Relaxed crystal structures

SnTe3O8 (Ia-3), relaxed in HSEsol:
{"group": "Ia-3", "cell": {"a": 11.123}, "sites": [["Sn", "8a", 0, 0, 0], ["Te", "24d", 0.2037, 0, 0.25], ["O", "48e", 0.4322, 0.1391, 0.4026], ["O", "16c", 0.1656, 0.1656, 0.1656]]}

Hf3SnO8 (Immm), relaxed in r2SCAN:
{"group": "Immm", "cell": {"a": 6.433, "b": 6.837, "c": 6.803}, "sites": [["Sn", "2a", 0, 0, 0], ["Hf", "2b", 0, 0.5, 0.5], ["Hf", "4f", 0.2486, 0.5, 0], ["O", "4i", 0, 0, 0.3041], ["O", "4j", 0.5, 0, 0.3051], ["O", "8n", 0.2478, 0.1947, 0]]}

LiSb3O8 (P21/c), relaxed in r2SCAN:
{"group": "P2_1/c", "cell": {"a": 7.334, "b": 5.079, "c": 14.988, "beta": 106.96}, "sites": [["Li", "4e", 0.2576, 0.2558, 0.9179], ["Sb", "4e", 0.4936, 0.2529, 0.6598], ["Sb", "4e", 0.7545, 0.248, 0.4198], ["Sb", "4e", -0.0202, 0.2388, 0.1646], ["O", "4e", 0.5039, 0.4253, 0.9051], ["O", "4e", 0.7283, 0.4146, 0.6569], ["O", "4e", 0.9773, 0.4182, 0.4022], ["O", "4e", 0.2264, 0.4163, 0.1564], ["O", "4e", 0.3492, 0.0706, 0.0449], ["O", "4e", 0.5935, 0.0821, 0.7856], ["O", "4e", 0.8593, 0.0936, 0.5414], ["O", "4e", 0.0935, 0.0671, 0.2849]]}

GeTe3O8 (Ia-3), relaxed in r2SCAN:
{"group": "Ia-3", "cell": {"a": 10.913}, "sites": [["Ge", "8a", 0, 0, 0], ["Te", "24d", 0.206, 0, 0.25], ["O", "48e", 0.4368, 0.1322, 0.4055], ["O", "16c", 0.1727, 0.1727, 0.1727]]}
